Relaxed structures: Fm-3m Au(111) on Fm-3m LiI(100)

12 cells of Au(111) on 5 of LiI(100), with [10-1] along [001]; the film is strained by +2.7% and −1.2% in the plane and −1.0% along its normal. The learned potential PET-MAD placed the film on the substrate, for up to three pairs of terminations. DFT then relaxed up to 6 Å on each side of the interface, with the rest of the substrate held and the rest of the film rigid, and the same atoms of each slab alone.

The interface (Au60I35Li35), relaxed in r2SCAN+rVV10:
130
Lattice="4.2215 4.2215 0 -12.6645 8.443 0 0 0 44.8" pbc="T T F"
I -2.106 2.107 7.28
I -6.327 6.328 7.28
I -2.106 6.328 7.28
I -10.549 10.55 7.28
I -6.327 10.55 7.28
Li -4.216 4.223 7.546
Li 0.005 4.223 7.546
Li -12.659 8.444 7.546
Li -8.438 8.444 7.546
Li -4.216 8.444 7.546
Li -2.097 2.118 10.209
Li -6.319 6.339 10.209
Li -2.097 6.339 10.209
Li -10.54 10.561 10.209
Li -6.319 10.561 10.209
I -4.218 4.219 10.34
I 0.003 4.219 10.34
I -12.661 8.441 10.34
I -8.44 8.441 10.34
I -4.218 8.441 10.34
Li 0 0 13.258
I -2.111 2.111 13.258
I 2.111 2.111 13.258
Li -4.221 4.221 13.258
Li 0 4.221 13.258
I -6.332 6.332 13.258
I -2.111 6.332 13.258
Li -8.443 8.443 13.258
Li -4.221 8.443 13.258
I -6.332 10.554 13.258
I 0 0 16.244
Li -2.111 2.111 16.244
Li 2.111 2.111 16.244
I -4.221 4.221 16.244
I 0 4.221 16.244
Li -6.332 6.332 16.244
Li -2.111 6.332 16.244
I -8.443 8.443 16.244
I -4.221 8.443 16.244
Li -6.332 10.554 16.244
Li 0 0 19.229
I -2.111 2.111 19.229
I 2.111 2.111 19.229
Li -4.221 4.221 19.229
Li 0 4.221 19.229
I -6.332 6.332 19.229
I -2.111 6.332 19.229
Li -8.443 8.443 19.229
Li -4.221 8.443 19.229
I -6.332 10.554 19.229
Li -2.11 2.117 22.148
Li -6.318 10.557 22.143
Li 2.105 2.103 22.153
I -4.218 4.222 22.174
I 0.006 4.22 22.175
Li -6.339 6.327 22.154
Li -2.116 6.341 22.151
I -4.231 8.444 22.174
I -8.443 8.452 22.177
I -8.444 12.657 22.175
I -2.104 2.105 25.064
I 2.101 2.108 25.085
I -6.336 6.325 25.06
I -2.109 6.337 25.056
I -6.333 10.56 25.078
Li -0.001 0.008 25.232
Li -0.022 4.228 25.248
Li -8.45 8.42 25.239
Li -4.217 4.22 25.302
Li -4.205 8.437 25.313
Au -1.111 1.961 28.069
Au -3.959 2.707 28.089
Au 0.955 4.109 28.102
Au -1.816 4.77 28.085
Au -4.612 5.469 28.092
Au -7.458 6.207 28.075
Au -10.273 6.896 28.073
Au -2.556 7.623 28.077
Au -5.324 8.293 28.105
Au -8.155 8.998 28.109
Au -10.965 9.713 28.075
Au -8.86 11.842 28.101
Au 0.076 0.792 30.444
Au -9.786 8.521 30.447
Au 2.19 2.891 30.461
Au -0.631 3.591 30.454
Au -3.44 4.297 30.46
Au -6.26 4.999 30.455
Au 1.483 5.705 30.46
Au -1.329 6.408 30.46
Au -4.14 7.107 30.462
Au -6.956 7.812 30.463
Au -4.847 9.937 30.451
Au -7.661 10.63 30.46
Au 0.585 2.399 32.785
Au -2.23 3.103 32.785
Au -5.044 3.806 32.785
Au 2.696 4.51 32.785
Au -0.119 5.214 32.785
Au -2.933 5.917 32.785
Au -5.748 6.621 32.785
Au -8.562 7.324 32.785
Au -11.376 8.028 32.785
Au -3.637 8.731 32.785
Au -6.451 9.435 32.785
Au -9.265 10.139 32.785
Au -1.048 1.919 35.129
Au -3.863 2.622 35.129
Au 1.063 4.029 35.129
Au -1.752 4.733 35.129
Au -4.566 5.437 35.129
Au -7.38 6.14 35.129
Au -10.195 6.844 35.129
Au -2.455 7.547 35.129
Au -5.27 8.251 35.129
Au -8.084 8.954 35.129
Au -10.899 9.658 35.129
Au -8.788 11.769 35.129
Au 0.133 0.741 37.526
Au 2.243 2.852 37.526
Au -0.571 3.556 37.526
Au -3.385 4.259 37.526
Au -6.2 4.963 37.526
Au 1.54 5.666 37.526
Au -1.274 6.37 37.526
Au -4.089 7.074 37.526
Au -6.903 7.777 37.526
Au -9.717 8.481 37.526
Au -4.792 9.888 37.526
Au -7.607 10.591 37.526

The strained slab of Fm-3m Au(111) alone (Au60), relaxed in r2SCAN+rVV10:
60
Lattice="4.2215 4.2215 0 -12.6645 8.443 0 0 0 23.04" pbc="T T F"
Au -1.117 1.97 6.828
Au -3.933 2.673 6.829
Au 0.993 4.08 6.828
Au -1.823 4.784 6.829
Au -4.638 5.487 6.829
Au -7.452 6.191 6.829
Au -10.265 6.895 6.829
Au -2.526 7.599 6.829
Au -5.341 8.302 6.83
Au -8.157 9.005 6.829
Au -10.971 9.708 6.827
Au -8.858 11.818 6.828
Au 0.071 0.772 9.196
Au 2.182 2.883 9.195
Au -0.632 3.587 9.195
Au -3.446 4.29 9.195
Au -6.261 4.995 9.195
Au 1.479 5.697 9.195
Au -1.335 6.402 9.195
Au -4.15 7.105 9.195
Au -6.965 7.809 9.195
Au -9.779 8.513 9.195
Au -4.853 9.92 9.195
Au -7.668 10.622 9.195
Au 0.567 2.391 11.524
Au -2.247 3.094 11.524
Au -5.062 3.798 11.524
Au 2.678 4.502 11.524
Au -0.137 5.205 11.524
Au -2.951 5.909 11.524
Au -5.765 6.612 11.524
Au -8.58 7.316 11.524
Au -11.394 8.02 11.524
Au -3.655 8.723 11.524
Au -6.469 9.427 11.524
Au -9.283 10.13 11.524
Au -1.066 1.91 13.868
Au -3.88 2.614 13.868
Au 1.045 4.021 13.868
Au -1.77 4.725 13.868
Au -4.584 5.428 13.868
Au -7.398 6.132 13.868
Au -10.213 6.835 13.868
Au -2.473 7.539 13.868
Au -5.288 8.242 13.868
Au -8.102 8.946 13.868
Au -10.916 9.65 13.868
Au -8.806 11.76 13.868
Au 0.115 0.733 16.265
Au 2.226 2.844 16.265
Au -0.589 3.547 16.265
Au -3.403 4.251 16.265
Au -6.217 4.954 16.265
Au 1.522 5.658 16.265
Au -1.292 6.362 16.265
Au -4.107 7.065 16.265
Au -6.921 7.769 16.265
Au -9.735 8.472 16.265
Au -4.81 9.879 16.265
Au -7.625 10.583 16.265
